Relaxed structures: P63/mmc Ti2AlN(0001) on Im-3m W(111)

9 cells of Ti2AlN(0001) on 4 of W(111), with [1-210] along [10-1]; the film is strained by +0.1% and +0.1% in the plane and +0.0% along its normal. The learned potential PET-MAD placed the film on the substrate, for up to three pairs of terminations. DFT then relaxed up to 6 Å on each side of the interface, with the rest of the substrate held and the rest of the film rigid, and the same atoms of each slab alone.

The strained slab of P63/mmc Ti2AlN(0001) alone (18 Al, 18 N and 36 Ti atoms), relaxed in r2SCAN+rVV10:
72
Lattice="8.9346 0 0 -4.4673 7.7376 0 0 0 25.6" pbc="T T F"
Ti 1.501 0.892 7.159
Ti 4.479 0.892 7.159
Ti 7.457 0.892 7.159
Ti 0.012 3.471 7.159
Ti 2.99 3.471 7.159
Ti 5.968 3.471 7.159
Ti -1.478 6.05 7.159
Ti 1.501 6.05 7.159
Ti 4.479 6.05 7.159
N 0.006 1.754 8.284
N 2.985 1.754 8.284
N 5.963 1.755 8.284
N -1.483 4.333 8.284
N 1.496 4.334 8.284
N 4.474 4.334 8.284
N -2.972 6.913 8.284
N 0.007 6.913 8.284
N 2.985 6.913 8.284
Ti 0.003 0.037 9.441
Ti 2.982 0.037 9.441
Ti 5.96 0.037 9.441
Ti -1.486 2.616 9.441
Ti 1.493 2.616 9.441
Ti 4.471 2.616 9.441
Ti -2.975 5.195 9.441
Ti 0.003 5.195 9.441
Ti 2.982 5.195 9.441
Al 1.497 0.894 11.682
Al 4.476 0.894 11.682
Al 7.454 0.894 11.682
Al 0.008 3.474 11.682
Al 2.986 3.474 11.682
Al 5.965 3.474 11.682
Al -1.481 6.053 11.682
Al 1.497 6.053 11.682
Al 4.476 6.053 11.682
Ti 0.008 0.034 13.887
Ti 2.986 0.034 13.887
Ti 5.964 0.034 13.887
Ti -1.482 2.613 13.887
Ti 1.497 2.613 13.887
Ti 4.475 2.613 13.887
Ti -2.971 5.192 13.887
Ti 0.008 5.192 13.887
Ti 2.986 5.192 13.887
N 0.007 1.754 15.047
N 2.985 1.754 15.047
N 5.963 1.754 15.047
N -1.482 4.333 15.047
N 1.496 4.333 15.047
N 4.474 4.333 15.047
N -2.971 6.912 15.047
N 0.007 6.912 15.047
N 2.985 6.912 15.047
Ti 1.498 0.894 16.218
Ti 4.476 0.894 16.218
Ti 7.454 0.894 16.218
Ti 0.009 3.473 16.218
Ti 2.987 3.473 16.218
Ti 5.965 3.473 16.218
Ti -1.48 6.052 16.218
Ti 1.498 6.052 16.218
Ti 4.476 6.052 16.218
Al 0.011 0.034 18.445
Al 2.99 0.034 18.445
Al 5.968 0.034 18.445
Al -1.478 2.613 18.445
Al 1.5 2.613 18.445
Al 4.478 2.613 18.445
Al -2.967 5.193 18.445
Al 0.011 5.193 18.445
Al 2.99 5.193 18.445

The interface (18 Al, 18 N, 36 Ti and 52 W atoms), relaxed in r2SCAN+rVV10:
124
Lattice="8.9346 0 0 -4.4673 7.7376 0 0 0 38.4" pbc="T T F"
W -2.229 3.865 7.353
W 2.238 3.865 7.353
W -4.463 7.734 7.353
W 0.005 7.734 7.353
W 2.24 1.286 8.083
W 6.708 1.286 8.083
W 0.007 5.154 8.083
W 4.474 5.154 8.083
W 0.004 2.573 8.87
W 4.471 2.573 8.87
W -2.229 6.442 8.87
W 2.238 6.442 8.87
W -2.23 3.867 9.84
W 2.238 3.867 9.84
W -4.463 7.735 9.84
W 0.004 7.735 9.84
W 2.237 1.288 10.756
W 6.704 1.288 10.756
W 0.003 5.157 10.756
W 4.47 5.157 10.756
W 0.002 2.579 11.666
W 4.469 2.579 11.666
W -2.232 6.447 11.666
W 2.235 6.447 11.666
W 0 0 12.589
W 4.467 0 12.589
W -2.234 3.869 12.589
W 2.234 3.869 12.589
W 2.239 1.291 13.515
W 6.699 1.291 13.511
W 0.001 5.157 13.525
W 4.469 5.154 13.515
W 0 2.579 14.402
W 4.467 2.579 14.447
W -2.236 6.449 14.402
W 2.234 6.447 14.402
W 0 0 15.328
W 4.469 0.015 15.335
W 2.247 3.861 15.333
W 6.689 3.86 15.335
W 2.252 1.294 16.229
W 6.695 1.293 16.229
W 4.472 5.14 16.23
W 0.003 5.157 16.245
W 0 2.561 17.146
W -2.255 6.46 17.144
W 2.249 6.457 17.147
W 4.472 2.576 17.374
W 8.933 0 17.912
W -2.163 3.907 17.908
W 2.176 3.901 17.904
W 0.002 7.657 17.907
Al 2.031 1.177 19.055
Al 6.907 1.168 19.068
Al 4.462 5.389 19.057
Al 0.005 3.432 19.727
Al -1.495 6.02 19.729
Al 1.495 6.014 19.728
Al 4.463 1.066 20.122
Al 3.146 3.34 20.126
Al 5.773 3.336 20.121
Ti 8.928 0 21.776
Ti 2.948 0.011 22.045
Ti 5.976 0.009 22.041
Ti 1.48 2.553 22.043
Ti 7.445 2.553 22.04
Ti 0 5.155 21.975
Ti 2.993 5.175 22.043
Ti 5.929 5.175 22.045
Ti 4.462 2.579 22.21
N -0.007 1.696 23.16
N 5.976 1.705 23.248
N -1.496 4.297 23.168
N 1.491 4.294 23.171
N -3.002 6.888 23.161
N -0.005 6.879 23.168
N 2.992 6.89 23.161
N 2.955 1.706 23.255
N 4.464 4.321 23.255
Ti 1.459 0.844 24.341
Ti 7.471 0.842 24.337
Ti 0 3.444 24.344
Ti -1.483 6.011 24.336
Ti 1.481 6.011 24.344
Ti 4.463 6.047 24.341
Ti 4.467 0.835 24.39
Ti 2.956 3.449 24.392
Ti 5.975 3.447 24.39
Al 1.485 2.578 26.584
Al 4.463 2.578 26.584
Al 7.441 2.578 26.584
Al -0.004 5.157 26.584
Al 2.974 5.157 26.584
Al 5.952 5.157 26.584
Al -1.494 7.737 26.584
Al 1.485 7.737 26.584
Al 4.463 7.737 26.584
Ti 1.487 0.859 28.804
Ti 4.465 0.859 28.804
Ti 7.443 0.859 28.804
Ti -0.002 3.438 28.804
Ti 2.976 3.438 28.804
Ti 5.954 3.438 28.804
Ti -1.492 6.017 28.804
Ti 1.487 6.017 28.804
Ti 4.465 6.017 28.804
N -0.005 1.719 29.956
N 2.973 1.719 29.956
N 5.952 1.719 29.956
N -1.494 4.298 29.956
N 1.484 4.298 29.956
N 4.462 4.298 29.956
N -2.983 6.877 29.956
N -0.005 6.877 29.956
N 2.973 6.877 29.956
Ti 1.488 2.577 31.111
Ti 4.467 2.577 31.111
Ti 7.445 2.577 31.111
Ti -0.001 5.156 31.111
Ti 2.978 5.156 31.111
Ti 5.956 5.156 31.111
Ti -1.49 7.735 31.111
Ti 1.488 7.735 31.111
Ti 4.467 7.735 31.111

The strained slab of P63/mmc Ti2AlN(0001) alone (18 Al, 18 N and 36 Ti atoms), relaxed in r2SCAN+rVV10:
72
Lattice="8.9346 0 0 -4.4673 7.7376 0 0 0 25.6" pbc="T T F"
Al 1.473 0.861 7.139
Al 4.451 0.861 7.139
Al 7.429 0.862 7.139
Al -0.016 3.44 7.139
Al 2.962 3.44 7.139
Al 5.94 3.44 7.139
Al -1.504 6.019 7.139
Al 1.473 6.02 7.139
Al 4.451 6.02 7.139
Ti 1.478 2.578 9.355
Ti 4.457 2.578 9.355
Ti 7.435 2.578 9.355
Ti -0.011 5.157 9.355
Ti 2.968 5.157 9.355
Ti 5.946 5.157 9.355
Ti -1.5 7.736 9.355
Ti 1.478 7.736 9.355
Ti 4.457 7.736 9.355
N -0.01 1.717 10.538
N 2.969 1.717 10.538
N 5.947 1.717 10.538
N -1.499 4.296 10.538
N 1.48 4.296 10.538
N 4.458 4.296 10.538
N -2.988 6.876 10.538
N -0.01 6.876 10.538
N 2.969 6.876 10.538
Ti 1.478 0.859 11.701
Ti 4.456 0.859 11.701
Ti 7.434 0.859 11.701
Ti -0.011 3.438 11.701
Ti 2.967 3.438 11.701
Ti 5.945 3.438 11.701
Ti -1.5 6.017 11.701
Ti 1.478 6.017 11.701
Ti 4.456 6.017 11.701
Al 1.479 2.578 13.919
Al 4.457 2.578 13.919
Al 7.435 2.578 13.919
Al -0.01 5.157 13.919
Al 2.968 5.157 13.919
Al 5.946 5.157 13.919
Al -1.499 7.736 13.919
Al 1.479 7.736 13.919
Al 4.457 7.736 13.919
Ti 1.481 0.859 16.139
Ti 4.459 0.859 16.139
Ti 7.437 0.859 16.139
Ti -0.008 3.438 16.139
Ti 2.97 3.438 16.139
Ti 5.948 3.438 16.139
Ti -1.497 6.017 16.139
Ti 1.481 6.017 16.139
Ti 4.459 6.017 16.139
N -0.011 1.719 17.291
N 2.967 1.719 17.291
N 5.946 1.719 17.291
N -1.5 4.298 17.291
N 1.478 4.298 17.291
N 4.457 4.298 17.291
N -2.989 6.877 17.291
N -0.011 6.877 17.291
N 2.967 6.877 17.291
Ti 1.483 2.577 18.446
Ti 4.461 2.577 18.446
Ti 7.439 2.577 18.446
Ti -0.006 5.156 18.446
Ti 2.972 5.156 18.446
Ti 5.95 5.156 18.446
Ti -1.495 7.735 18.446
Ti 1.483 7.735 18.446
Ti 4.461 7.735 18.446
